Relaxed structures: I4/mmm Sr4P2O(001) on Fd-3m Ge(111)

3 cells of Sr4P2O(001) on 5 of Ge(111), with [1-10] along [1-21]; the film is strained by +2.2% and −1.7% in the plane and +0.0% along its normal. The learned potential PET-MAD placed the film on the substrate, for up to three pairs of terminations. DFT then relaxed up to 6 Å on each side of the interface, with the rest of the substrate held and the rest of the film rigid, and the same atoms of each slab alone.

The strained slab of I4/mmm Sr4P2O(001) alone (9 O, 18 P and 36 Sr atoms), relaxed in r2SCAN+rVV10:
63
Lattice="0 6.9296 0 -10.002 -3.4648 0 0 0 34.56" pbc="T T F"
Sr -0.008 1.233 6.589
Sr -6.674 1.454 6.586
Sr -3.331 4.685 6.588
P -6.672 -2.223 7.143
P -3.335 1.348 7.142
P -0.005 4.809 7.142
O -6.671 1.312 9.143
O -0.003 1.307 9.143
O -3.337 4.77 9.142
Sr -8.331 -0.428 9.22
Sr -5.018 -0.437 9.216
Sr -1.694 -0.405 9.266
Sr -8.347 3.035 9.311
Sr -4.992 3.028 9.312
Sr -1.648 3.059 9.272
P -6.671 -2.155 11.461
P -3.337 1.31 11.461
P -0.003 4.774 11.461
Sr -6.672 1.31 12.102
Sr -0.004 1.31 12.102
Sr -3.338 4.774 12.102
Sr -6.673 -2.155 14.493
Sr -3.34 1.31 14.493
Sr -0.005 4.774 14.493
P -6.674 1.309 15.135
P -0.006 1.309 15.135
P -3.34 4.774 15.135
O -6.672 -2.154 17.286
Sr -8.34 -0.423 17.286
Sr -5.005 -0.423 17.286
Sr -1.672 -0.423 17.286
O -3.338 1.311 17.286
Sr -8.339 3.042 17.286
Sr -5.006 3.042 17.286
Sr -1.671 3.042 17.286
O -0.004 4.776 17.286
P -6.671 1.309 19.438
P -0.003 1.31 19.438
P -3.337 4.774 19.438
Sr -6.672 -2.155 20.079
Sr -3.338 1.31 20.079
Sr -0.004 4.774 20.079
Sr -6.673 1.31 22.47
Sr -0.005 1.31 22.47
Sr -3.34 4.774 22.47
P -6.674 -2.155 23.112
P -3.34 1.309 23.112
P -0.006 4.774 23.112
Sr -8.337 -0.422 25.303
Sr -5.006 -0.421 25.305
Sr -1.669 -0.422 25.303
Sr -8.34 3.044 25.305
Sr -5.003 3.042 25.303
Sr -1.672 3.044 25.305
O -6.67 1.309 25.411
O -0.002 1.309 25.411
O -3.336 4.774 25.411
P -6.668 -2.164 27.443
P -3.334 1.301 27.443
P 0 4.766 27.443
Sr -6.676 1.318 28.006
Sr -0.008 1.318 28.006
Sr -3.342 4.783 28.006
